Relaxed structures: CuHg2InSe4

Films of CuHg2InSe4 with (010) faces were cut to different thicknesses. Each has the bulk's composition, and bare surfaces. Indices refer to the conventional cell of the ordered crystal (Cm). The in-plane lattice was held at the bulk's, and all atoms relaxed.

The (010) surface of CuHg2InSe4 (Cm), 4.2 Å film, relaxed in r2SCAN:
16
Lattice="13.9745 -0.0108 0 -0.0134 7.2978 0 0 0 15.0996" pbc="T T F"
Se 4.735 3.712 6.134
Se 11.357 3.895 6.311
Se 0.989 6.183 6.305
Se 7.744 5.906 6.547
In 13.749 4.127 7.136
Hg 3.515 5.778 7.095
Cu 6.751 3.811 7.29
Hg 10.094 6.07 7.513
Hg 3.114 2.426 7.587
Cu 13.745 0.157 7.809
In 6.769 0.483 7.963
Hg 10.509 2.124 8.004
Se 0.764 2.263 8.552
Se 4.377 0.251 8.789
Se 7.983 2.528 8.795
Se 11.729 0.057 8.966

The (010) surface of CuHg2InSe4 (Cm), 4.2 Å film, relaxed in PBEsol:
16
Lattice="13.8301 0.0004 0 -0.0075 7.245 0 0 0 15.0996" pbc="T T F"
Se 4.697 3.702 6.15
Se 11.223 3.878 6.303
Se 0.985 6.147 6.276
Se 7.666 5.852 6.553
In 13.614 4.107 7.133
Hg 3.466 5.743 7.104
Cu 6.691 3.788 7.315
Hg 10.017 6.023 7.493
Hg 3.106 2.401 7.607
Cu 13.61 0.166 7.784
In 6.702 0.484 7.966
Hg 10.385 2.121 7.995
Se 0.754 2.229 8.547
Se 4.312 0.255 8.797
Se 7.904 2.525 8.823
Se 11.616 0.08 8.95

The (010) surface of CuHg2InSe4 (Cm), 6.3 Å film, relaxed in r2SCAN:
24
Lattice="13.9745 -0.0108 0 -0.0134 7.2978 0 0 0 17.1992" pbc="T T F"
Se 4.599 3.511 6.178
Se 11.361 3.63 6.245
Se 7.645 6.07 6.384
Se 0.848 6.5 6.401
Hg 3.285 5.616 6.725
In 13.702 4.271 6.92
Hg 10.117 5.916 6.941
Cu 6.734 4.004 7.081
Se 4.331 0.049 8.6
Se 11.647 0.017 8.6
Se 7.802 2.514 8.6
Hg 10.475 2.487 8.6
Se 0.845 2.652 8.6
Hg 4.169 2.831 8.6
Cu 0.062 7.005 8.6
In 6.949 7.268 8.6
Cu 6.734 4.004 10.118
In 13.702 4.271 10.279
Hg 10.117 5.916 10.258
Hg 3.285 5.616 10.474
Se 7.645 6.07 10.815
Se 0.848 6.5 10.798
Se 4.599 3.511 11.022
Se 11.361 3.63 10.955

The (010) surface of CuHg2InSe4 (Cm), 6.3 Å film, relaxed in PBEsol:
24
Lattice="13.8301 0.0004 0 -0.0075 7.245 0 0 0 17.1992" pbc="T T F"
Se 4.536 3.516 6.189
Se 11.241 3.587 6.268
Se 7.581 6.008 6.387
Se 0.821 6.443 6.444
Hg 3.26 5.62 6.772
In 13.591 4.193 6.942
Hg 10.043 5.858 6.97
Cu 6.647 3.984 7.106
Se 4.281 0.093 8.6
Se 11.524 0.053 8.6
Se 0.859 2.49 8.6
Se 7.71 2.507 8.6
Hg 10.358 2.477 8.6
Hg 4.085 2.836 8.6
Cu 0.098 7.161 8.6
In 6.905 7.203 8.6
Cu 6.647 3.984 10.093
Hg 10.043 5.858 10.229
In 13.591 4.193 10.257
Hg 3.26 5.62 10.428
Se 7.581 6.008 10.812
Se 0.821 6.443 10.756
Se 11.241 3.587 10.932
Se 4.536 3.516 11.01

The (010) surface of CuHg2InSe4 (Cm), 8.4 Å film, relaxed in r2SCAN:
32
Lattice="13.9745 -0.0108 0 -0.0134 7.2978 0 0 0 19.2988" pbc="T T F"
Se 4.606 3.557 6.126
Se 11.425 3.687 6.259
Se 7.705 6.07 6.328
Se 0.801 6.455 6.481
Hg 3.193 5.556 6.699
Cu 6.69 4.074 7.039
Hg 10.137 5.901 7.07
In 13.694 4.265 7.221
In 6.97 0.085 8.416
Hg 10.403 2.434 8.422
Hg 3.711 2.638 8.387
Se 4.352 0.018 8.567
Se 11.611 0.059 8.638
Se 7.754 2.609 8.569
Cu 0.043 7.22 8.622
Se 0.845 2.451 8.681
Se 7.826 6.094 10.618
Cu 7.037 3.565 10.676
Se 4.617 3.714 10.661
Se 11.333 3.661 10.732
Se 0.76 6.264 10.729
In 13.95 3.728 10.882
Hg 3.409 6.088 10.876
Hg 10.691 6.282 10.912
In 6.713 0.622 12.078
Hg 3.156 2.258 12.229
Cu 13.684 0.419 12.26
Hg 10.186 1.902 12.6
Se 7.794 2.801 12.818
Se 4.444 0.043 13.04
Se 0.724 2.426 12.97
Se 11.586 7.201 13.173

The (010) surface of CuHg2InSe4 (Cm), 8.4 Å film, relaxed in PBEsol:
32
Lattice="13.8301 0.0004 0 -0.0075 7.245 0 0 0 19.2988" pbc="T T F"
Se 4.554 3.532 6.165
Se 11.319 3.671 6.279
Se 7.63 6.009 6.333
Se 0.824 6.426 6.491
Hg 3.221 5.564 6.792
Cu 6.623 4.043 7.069
Hg 10.048 5.854 7.089
In 13.565 4.278 7.284
In 6.917 0.087 8.418
Hg 10.325 2.432 8.425
Hg 3.56 2.634 8.382
Se 4.302 0.052 8.598
Se 7.689 2.606 8.586
Cu 0.036 7.131 8.616
Se 11.479 0.058 8.672
Se 0.815 2.372 8.69
Se 4.56 3.681 10.627
Se 7.727 5.994 10.609
Cu 6.955 3.509 10.683
Se 11.214 3.675 10.701
Se 0.77 6.228 10.713
In -0.002 3.709 10.881
Hg 3.407 6.054 10.873
Hg 10.472 6.256 10.917
In 6.654 0.655 12.015
Cu 13.542 0.421 12.23
Hg 3.137 2.231 12.209
Hg 10.14 1.941 12.506
Se 7.742 2.804 12.808
Se 4.408 0.048 13.019
Se 0.718 2.386 12.965
Se 11.465 7.155 13.134

The (010) surface of CuHg2InSe4 (Cm), 10.5 Å film, relaxed in r2SCAN:
40
Lattice="13.9745 -0.0108 0 -0.0134 7.2978 0 0 0 21.3984" pbc="T T F"
Se 4.627 3.471 6.133
Se 11.345 3.688 6.216
Se 7.648 6.088 6.421
Se 0.782 6.443 6.461
Hg 3.097 5.392 6.561
Hg 10.105 5.932 7.033
Cu 6.679 4.057 7.09
In 13.628 4.243 7.114
Hg 10.345 2.446 8.429
Se 4.325 7.261 8.43
Se 11.634 0.114 8.535
Hg 3.846 2.594 8.466
Cu 0.083 0.005 8.594
In 6.956 0.085 8.557
Se 0.853 2.474 8.587
Se 7.728 2.607 8.644
Se 4.574 3.73 10.699
Cu 6.997 3.686 10.699
Se 11.366 3.733 10.699
In 0.01 3.816 10.699
Se 7.803 6.032 10.699
Hg 3.445 6.159 10.699
Se 0.771 6.339 10.699
Hg 10.507 6.354 10.699
Cu 0.083 0.005 12.804
In 6.956 0.085 12.841
Se 0.853 2.474 12.812
Se 7.728 2.607 12.755
Se 11.634 0.114 12.863
Hg 3.846 2.594 12.933
Hg 10.345 2.446 12.969
Se 4.325 7.261 12.968
Cu 6.679 4.057 14.309
In 13.628 4.243 14.284
Hg 10.105 5.932 14.365
Hg 3.097 5.392 14.837
Se 0.782 6.443 14.938
Se 7.648 6.088 14.977
Se 11.345 3.688 15.183
Se 4.627 3.471 15.265

The (010) surface of CuHg2InSe4 (Cm), 10.5 Å film, relaxed in PBEsol:
40
Lattice="13.8301 0.0004 0 -0.0075 7.245 0 0 0 21.3984" pbc="T T F"
Se 4.569 3.465 6.18
Se 11.249 3.665 6.248
Se 7.571 6.033 6.436
Se 0.81 6.422 6.478
Hg 3.171 5.467 6.695
Cu 6.611 4.029 7.12
Hg 10.017 5.874 7.055
In 13.522 4.252 7.164
Hg 10.265 2.453 8.443
Se 4.275 0.016 8.486
Hg 3.653 2.622 8.46
In 6.897 0.09 8.568
Se 11.502 0.113 8.566
Se 0.832 2.394 8.607
Cu 0.058 7.19 8.596
Se 7.659 2.607 8.659
Se 4.537 3.649 10.699
Cu 6.936 3.644 10.699
Se 11.234 3.702 10.699
In 0.015 3.786 10.699
Hg 3.442 6.035 10.699
Se 7.711 5.957 10.699
Se 0.783 6.298 10.699
Hg 10.372 6.287 10.699
Se 7.659 2.607 12.739
In 6.897 0.09 12.83
Se 11.502 0.113 12.832
Se 0.832 2.394 12.792
Cu 0.058 7.19 12.802
Se 4.275 0.016 12.913
Hg 3.653 2.622 12.939
Hg 10.265 2.453 12.956
In 13.522 4.252 14.234
Cu 6.611 4.029 14.278
Hg 10.017 5.874 14.343
Hg 3.171 5.467 14.704
Se 0.81 6.422 14.92
Se 7.571 6.033 14.963
Se 4.569 3.465 15.218
Se 11.249 3.665 15.15
